Relaxed structures: Pmc21 AlInN2(100) [wurtzite (11-20)] on P21/c ZnAs2(100)

2 cells of AlInN2(100) on 1 of ZnAs2(100), with [011] along [010]; the film is strained by +3.5% and −4.7% in the plane and +1.0% along its normal. The learned potential PET-MAD placed the film on the substrate, for up to three pairs of terminations. DFT then relaxed up to 6 Å on each side of the interface, with the rest of the substrate held and the rest of the film rigid, and the same atoms of each slab alone.

The strained slab of Pmc21 AlInN2(100) [wurtzite (11-20)] alone (24 Al, 24 In and 48 N atoms), relaxed in r2SCAN+rVV10:
96
Lattice="7.6511 0 0 0 7.9776 0 0 0 32" pbc="T T F"
In 5.38 0.002 6.906
In 2.188 0.698 6.913
N 4.061 1.598 6.903
N 0.676 2.103 6.88
In 1.555 3.991 6.906
In 6.013 4.687 6.913
N 0.236 5.587 6.903
N 4.502 6.092 6.88
N 6.839 0.106 8.454
Al 7.369 1.92 8.474
Al 4.212 2.605 8.476
N 5.976 3.213 8.452
N 3.013 4.095 8.454
Al 3.543 5.909 8.474
Al 0.387 6.593 8.476
N 2.151 7.202 8.452
In 5.491 0.006 10.138
In 2.197 0.574 10.138
In 1.665 3.995 10.138
In 6.023 4.562 10.138
N 4.04 1.663 10.162
N 0.638 2.11 10.158
N 0.215 5.652 10.162
N 4.463 6.099 10.158
N 6.812 0.112 11.804
Al 7.353 1.933 11.804
Al 4.205 2.624 11.804
N 5.964 3.241 11.805
N 2.986 4.101 11.804
Al 3.527 5.922 11.804
Al 0.379 6.612 11.804
N 2.139 7.23 11.805
In 2.208 0.585 13.465
N 4.047 1.655 13.464
N 0.643 2.119 13.465
In 1.668 3.987 13.464
In 6.034 4.574 13.465
N 0.222 5.644 13.464
N 4.469 6.108 13.465
In 5.493 7.976 13.464
N 6.812 0.112 15.125
Al 7.353 1.933 15.125
Al 4.205 2.624 15.125
N 5.964 3.241 15.126
N 2.986 4.101 15.125
Al 3.527 5.922 15.125
Al 0.379 6.612 15.125
N 2.139 7.23 15.126
In 2.208 0.585 16.786
N 4.047 1.655 16.785
N 0.643 2.119 16.786
In 1.668 3.987 16.785
In 6.034 4.574 16.786
N 0.222 5.644 16.785
N 4.469 6.108 16.786
In 5.493 7.976 16.785
N 6.812 0.112 18.446
Al 7.353 1.933 18.446
Al 4.205 2.624 18.446
N 5.964 3.241 18.447
N 2.986 4.101 18.446
Al 3.527 5.922 18.446
Al 0.379 6.612 18.446
N 2.139 7.23 18.447
In 2.208 0.585 20.107
N 4.047 1.655 20.106
N 0.643 2.119 20.107
In 1.668 3.987 20.106
In 6.034 4.574 20.107
N 0.222 5.644 20.106
N 4.469 6.108 20.107
In 5.493 7.976 20.106
Al 7.353 1.919 21.737
Al 4.214 2.639 21.734
Al 3.528 5.907 21.737
Al 0.389 6.628 21.734
N 6.8 0.11 21.775
N 5.983 3.244 21.779
N 2.975 4.099 21.775
N 2.157 7.232 21.779
N 4.059 1.643 23.386
N 0.686 2.084 23.377
N 0.234 5.632 23.386
N 4.511 6.073 23.377
In 2.259 0.563 23.508
In 1.664 3.95 23.491
In 6.085 4.552 23.508
In 5.489 7.939 23.491
Al 7.181 1.824 24.809
Al 4.297 2.827 24.815
Al 3.356 5.812 24.809
Al 0.471 6.815 24.815
N 6.865 0.08 25.101
N 6.03 3.153 25.123
N 3.04 4.069 25.101
N 2.204 7.142 25.123

The interface (24 Al, 48 As, 24 In, 48 N and 24 Zn atoms), relaxed in r2SCAN+rVV10:
168
Lattice="7.6511 0 0 0 7.9776 0 0 0 60.48" pbc="T T F"
As 4.222 0.972 7.611
As 7.254 4.96 7.613
Zn 6.577 0.993 8.158
Zn 4.898 4.982 8.161
As 3.851 2.945 9.036
As 7.62 6.935 9.036
As 7.585 3.022 9.091
As 3.891 7.013 9.094
Zn 1.919 2.98 10.501
Zn 1.904 6.97 10.499
As 5.689 3 10.652
As 5.787 6.988 10.656
As 1.873 0.986 11.836
As 1.952 4.976 11.836
Zn 5.753 1.008 12.003
Zn 5.724 4.994 12.004
As 0.058 0.979 13.436
As 3.74 1.01 13.395
As 0.085 4.999 13.395
As 3.768 4.968 13.436
As 0.574 2.997 14.726
As 3.251 6.986 14.726
Zn 3.054 2.981 14.757
Zn 0.772 6.97 14.757
As 4.4 2.976 16.791
Zn 6.88 2.992 16.761
Zn 4.597 6.981 16.761
As 7.077 6.965 16.791
As 3.911 0.975 18.122
As 7.593 1.005 18.081
As 3.883 4.994 18.081
As 7.566 4.963 18.122
Zn 1.908 0.994 19.544
Zn 1.917 4.983 19.544
As 5.774 0.993 19.672
As 5.702 4.982 19.672
As 1.877 2.989 20.889
As 1.949 6.978 20.889
Zn 5.743 2.989 21.017
Zn 5.734 6.977 21.017
As 3.74 3.008 22.439
As 0.085 6.996 22.439
As 0.058 2.977 22.48
As 3.768 6.966 22.48
Zn 0.772 0.99 23.801
As 3.251 1.006 23.77
As 0.574 4.995 23.77
Zn 3.054 4.979 23.801
Zn 4.597 1.001 25.804
As 7.077 0.985 25.835
As 4.4 4.974 25.835
Zn 6.88 4.99 25.804
As 7.593 3.003 27.125
As 3.883 6.992 27.125
As 3.911 2.972 27.166
As 7.566 6.961 27.166
Zn 1.909 2.952 28.59
Zn 1.92 6.928 28.601
As 5.773 2.996 28.705
As 5.7 6.996 28.712
As 2.192 0.964 29.939
As 1.646 4.938 29.945
Zn 5.703 4.994 30.028
Zn 5.678 1.019 30.06
As 0.172 0.963 31.247
As 3.64 4.92 31.303
As 3.863 0.97 31.724
As 7.551 4.963 31.667
Zn 2.898 6.709 32.731
Zn 0.655 2.775 32.756
As 0.485 7.11 32.764
As 3.218 3.12 32.912
N 7.319 2.192 34.601
N 3.385 6.176 34.649
N 2.469 1.164 34.746
N 6.244 5.152 34.659
Al 4.498 4.678 34.761
Al 0.718 0.692 34.853
Al 7.518 3.96 34.984
Al 3.727 7.922 35.027
In 5.813 2.078 36.239
In 6.328 6.552 36.242
In 2.496 2.608 36.29
In 1.964 6.057 36.293
N 4.867 0.188 36.426
N 4.321 3.693 36.385
N 0.993 4.188 36.423
N 0.48 7.665 36.418
Al 3.836 0.006 38.044
Al 0.676 0.701 38.027
N 2.447 1.299 38.007
N 7.106 2.184 37.966
Al 7.647 3.994 38.045
Al 4.51 4.688 38.016
N 6.273 5.294 38.001
N 3.292 6.173 37.979
N 4.771 0.193 39.666
In 5.796 2.06 39.665
In 2.511 2.647 39.666
N 4.35 3.718 39.665
N 0.946 4.181 39.666
In 1.97 6.049 39.665
In 6.336 6.636 39.666
N 0.525 7.706 39.665
Al 3.83 0.007 41.326
Al 0.682 0.697 41.326
N 2.442 1.315 41.327
N 7.114 2.174 41.326
Al 0.004 3.996 41.326
Al 4.508 4.686 41.326
N 6.267 5.303 41.327
N 3.289 6.163 41.326
N 4.771 0.193 42.987
In 5.796 2.06 42.986
In 2.511 2.647 42.987
N 4.35 3.718 42.986
N 0.946 4.181 42.987
In 1.97 6.049 42.986
In 6.336 6.636 42.987
N 0.525 7.706 42.986
Al 3.83 0.007 44.647
Al 0.682 0.697 44.647
N 2.442 1.315 44.648
N 7.114 2.174 44.647
Al 0.004 3.996 44.647
Al 4.508 4.686 44.647
N 6.267 5.303 44.648
N 3.289 6.163 44.647
N 4.771 0.193 46.308
In 5.796 2.06 46.307
In 2.511 2.647 46.308
N 4.35 3.718 46.307
N 0.946 4.181 46.308
In 1.97 6.049 46.307
In 6.336 6.636 46.308
N 0.525 7.706 46.307
Al 3.83 0.007 47.968
Al 0.682 0.697 47.968
N 2.442 1.315 47.969
N 7.114 2.174 47.968
Al 0.004 3.996 47.968
Al 4.508 4.686 47.968
N 6.267 5.303 47.969
N 3.289 6.163 47.968
N 4.765 0.18 49.621
In 5.793 2.061 49.623
In 2.507 2.638 49.624
N 4.345 3.725 49.614
N 0.939 4.169 49.621
In 1.967 6.049 49.623
In 6.333 6.627 49.624
N 0.52 7.714 49.614
Al 0.693 0.68 51.293
N 2.454 1.292 51.315
N 7.133 2.164 51.312
Al 0.015 3.978 51.299
Al 4.519 4.669 51.293
N 6.279 5.281 51.315
N 3.307 6.153 51.312
Al 3.841 7.967 51.299
In 5.667 2.054 52.846
In 2.498 2.78 52.837
In 1.841 6.043 52.846
In 6.324 6.769 52.837
N 4.795 0.167 52.896
N 4.375 3.662 52.868
N 0.969 4.156 52.896
N 0.549 7.651 52.868

The strained slab of Pmc21 AlInN2(100) [wurtzite (11-20)] alone (24 Al, 24 In and 48 N atoms), relaxed in r2SCAN+rVV10:
96
Lattice="7.6511 0 0 0 7.9776 0 0 0 32" pbc="T T F"
N 2.506 1.221 6.863
N 7.165 2.131 6.888
N 6.331 5.21 6.863
N 3.34 6.119 6.888
Al 0.772 0.887 7.169
Al 7.481 3.877 7.177
Al 4.597 4.876 7.169
Al 3.656 7.865 7.177
In 5.791 2.012 8.505
In 2.558 2.612 8.491
In 1.965 6 8.505
In 6.383 6.601 8.491
N 4.81 0.14 8.62
N 4.368 3.694 8.609
N 0.984 4.129 8.62
N 0.542 7.683 8.609
N 2.465 1.298 10.218
N 7.11 2.153 10.222
N 6.29 5.286 10.218
N 3.284 6.142 10.222
Al 0.696 0.695 10.259
Al 0.006 3.961 10.259
Al 4.521 4.684 10.259
Al 3.831 7.95 10.259
N 4.774 0.173 11.893
In 5.799 2.04 11.892
In 2.513 2.627 11.893
N 4.353 3.698 11.892
N 0.949 4.161 11.893
In 1.973 6.029 11.892
In 6.339 6.616 11.893
N 0.527 7.686 11.892
Al 0.685 0.677 13.553
N 2.444 1.295 13.554
N 7.117 2.154 13.553
Al 0.007 3.976 13.553
Al 4.51 4.666 13.553
N 6.27 5.283 13.554
N 3.292 6.143 13.553
Al 3.833 7.965 13.553
N 4.774 0.173 15.214
In 5.799 2.04 15.213
In 2.513 2.627 15.214
N 4.353 3.698 15.213
N 0.949 4.161 15.214
In 1.973 6.029 15.213
In 6.339 6.616 15.214
N 0.527 7.686 15.213
Al 0.685 0.677 16.874
N 2.444 1.295 16.875
N 7.117 2.154 16.873
Al 0.007 3.976 16.874
Al 4.51 4.666 16.874
N 6.27 5.283 16.875
N 3.292 6.143 16.873
Al 3.833 7.965 16.874
N 4.774 0.173 18.535
In 5.799 2.04 18.534
In 2.513 2.627 18.535
N 4.353 3.698 18.534
N 0.949 4.161 18.535
In 1.973 6.029 18.534
In 6.339 6.616 18.535
N 0.527 7.686 18.534
Al 0.685 0.677 20.195
N 2.444 1.295 20.196
N 7.117 2.154 20.195
Al 0.007 3.976 20.195
Al 4.51 4.666 20.195
N 6.27 5.283 20.196
N 3.292 6.143 20.195
Al 3.833 7.965 20.195
N 4.767 0.16 21.848
In 5.795 2.041 21.85
N 4.348 3.705 21.841
N 0.942 4.149 21.848
In 1.97 6.029 21.85
N 0.522 7.694 21.841
In 2.51 2.618 21.851
In 6.336 6.607 21.851
Al 0.696 0.66 23.52
N 2.456 1.272 23.542
N 7.135 2.144 23.539
Al 0.018 3.958 23.526
Al 4.521 4.649 23.52
N 6.282 5.261 23.542
N 3.309 6.133 23.539
Al 3.843 7.947 23.526
N 4.798 0.147 25.123
In 5.669 2.034 25.073
In 2.501 2.76 25.064
N 4.377 3.642 25.095
N 0.972 4.136 25.123
In 1.844 6.023 25.073
In 6.326 6.748 25.064
N 0.552 7.631 25.095
